Relaxed surfaces of PrH3 (Pmmn)

Miller indices refer to the conventional cell with roughly a = 4.0 Å, b = 5.1 Å, c = 4.2 Å. A slab's termination, or an adsorbate's site, needn't be the most stable one. Unless it was free, the lattice is the bulk crystal's, which may come from another functional.

A (011) slab (24 H and 8 Pr atoms), relaxed in r2SCAN:
32
Lattice="3.9882 0 0 0 6.5761 0 0 0 27.6956" pbc="T T F"
H 0.997 1.005 8
H 2.991 2.481 7.951
H 2.991 4.83 8.275
Pr 0.997 3.474 8.896
Pr 2.991 0.447 9.144
H 0.997 5.752 9.634
H 2.991 2.863 10.066
H 0.997 1.408 10.241
H 2.991 5.233 11.056
H 0.997 3.784 11.169
H 2.991 0.83 11.537
Pr 0.997 6.166 12.121
Pr 2.991 3.082 12.334
H 0.997 1.821 12.873
H 2.991 5.442 13.251
H 0.997 4.013 13.416
H 2.991 1.299 14.28
H 0.997 6.447 14.444
H 2.991 3.491 14.822
Pr 0.997 2.23 15.361
Pr 2.991 5.722 15.574
H 0.997 4.482 16.159
H 2.991 1.529 16.527
H 0.997 0.079 16.64
H 2.991 3.905 17.454
H 0.997 2.449 17.629
H 2.991 6.137 18.061
Pr 0.997 4.866 18.552
Pr 2.991 1.839 18.799
H 0.997 0.482 19.421
H 0.997 2.832 19.745
H 2.991 4.307 19.696

A (110) slab (48 H and 16 Pr atoms), relaxed in r2SCAN:
64
Lattice="6.4563 0 0 0 8.3587 0 0 0 28.1052" pbc="T T F"
H 3.854 0.923 8.198
H 0.625 3.256 8.198
H 1.829 5.496 8.44
H 5.057 7.042 8.44
H 1.582 0.948 8.623
H 4.81 3.232 8.623
Pr 5.839 1.053 9.319
Pr 2.611 3.126 9.319
Pr 6.042 5.053 9.375
Pr 2.814 7.485 9.375
H 3.775 5.3 9.993
H 0.547 7.238 9.993
H 3.792 1.44 10.319
H 0.564 2.739 10.319
H 1.525 4.691 10.79
H 4.753 7.847 10.79
H 1.764 0.482 11.057
H 4.993 3.697 11.057
H 5.848 5.577 11.636
H 2.62 6.961 11.636
H 5.838 1.247 11.664
H 2.609 2.933 11.664
Pr 3.603 0.91 12.518
Pr 0.374 3.269 12.518
Pr 3.637 5.06 12.452
Pr 0.409 7.478 12.452
H 1.375 5.439 13.194
H 4.603 7.099 13.194
H 1.364 1.307 13.3
H 4.592 2.872 13.3
H 5.584 4.748 14.03
H 2.356 7.79 14.03
H 5.629 0.568 14.076
H 2.401 3.611 14.076
H 3.393 5.487 14.805
H 0.165 7.052 14.805
H 3.382 1.26 14.911
H 0.154 2.919 14.911
Pr 1.155 5.09 15.587
Pr 4.383 7.448 15.587
Pr 1.12 0.881 15.653
Pr 4.348 3.299 15.653
H 5.376 5.426 16.441
H 2.148 7.112 16.441
H 5.365 1.398 16.469
H 2.137 2.782 16.469
H 2.993 4.661 17.048
H 6.221 7.877 17.048
H 3.232 0.512 17.316
H 0.004 3.668 17.316
H 0.965 5.62 17.786
H 4.193 6.918 17.786
H 0.982 1.121 18.112
H 4.21 3.059 18.112
Pr 5.171 0.874 18.73
Pr 1.943 3.305 18.73
Pr 5.374 5.233 18.786
Pr 2.146 7.306 18.786
H 3.175 5.127 19.482
H 6.403 7.411 19.482
H 2.928 1.317 19.666
H 6.156 2.863 19.666
H 0.903 5.103 19.908
H 4.132 7.435 19.908

A (012) slab (36 H and 12 Pr atoms), relaxed in r2SCAN:
48
Lattice="3.9882 0 0 0 10.9807 0 0 0 27.6196" pbc="T T F"
H 0.997 1.858 7.768
H 2.991 3.268 8.141
Pr 2.991 1.012 8.772
H 0.997 10.673 8.845
H 2.991 5.364 9.153
Pr 0.997 3.91 9.344
H 0.997 8.071 9.786
H 0.997 1.599 10.045
H 2.991 9.578 9.96
H 2.991 2.857 10.238
H 0.997 5.833 10.693
Pr 2.991 7.148 10.67
H 2.991 0.552 11.058
Pr 0.997 10.119 11.185
H 0.997 3.511 11.612
H 2.991 4.929 11.834
H 0.997 7.683 12.013
H 2.991 9.158 12.133
Pr 2.991 2.436 12.519
H 0.997 1.076 12.648
H 2.991 6.804 13.017
Pr 0.997 5.441 13.213
H 0.997 9.772 13.596
H 2.991 0.19 13.81
H 0.997 2.991 13.81
H 2.991 4.39 14.024
Pr 2.991 8.721 14.406
H 0.997 7.359 14.603
H 2.991 2.105 14.972
Pr 0.997 0.746 15.101
H 0.997 5.005 15.487
H 2.991 6.479 15.606
H 0.997 9.233 15.785
H 2.991 10.652 16.007
Pr 2.991 4.043 16.435
H 0.997 2.629 16.562
Pr 0.997 7.014 16.95
H 2.991 8.329 16.926
H 0.997 0.324 17.382
H 2.991 1.583 17.574
H 0.997 4.584 17.66
H 2.991 6.091 17.834
Pr 2.991 10.252 18.275
H 0.997 8.798 18.466
Pr 0.997 2.169 18.848
H 2.991 3.489 18.774
H 0.997 10.894 19.478
H 2.991 1.323 19.852

A (001) slab (18 H and 6 Pr atoms), relaxed in r2SCAN:
24
Lattice="3.9882 0 0 0 5.0771 0 0 0 26.4996" pbc="T T F"
H 0.997 0.072 7.857
H 0.997 2.467 7.857
Pr 2.991 1.269 8.371
H 2.991 3.808 8.567
H 0.997 1.269 9.754
Pr 0.997 3.808 9.93
H 2.991 0.051 10.345
H 2.991 2.488 10.345
H 0.997 2.566 11.995
H 0.997 5.05 11.995
Pr 2.991 1.269 12.39
H 2.991 3.808 12.664
H 0.997 1.269 13.835
Pr 0.997 3.808 14.11
H 2.991 0.027 14.505
H 2.991 2.511 14.505
H 0.997 2.589 16.155
H 0.997 5.026 16.155
Pr 2.991 1.269 16.57
H 2.991 3.808 16.745
H 0.997 1.269 17.933
Pr 0.997 3.808 18.129
H 2.991 2.611 18.643
H 2.991 5.005 18.643
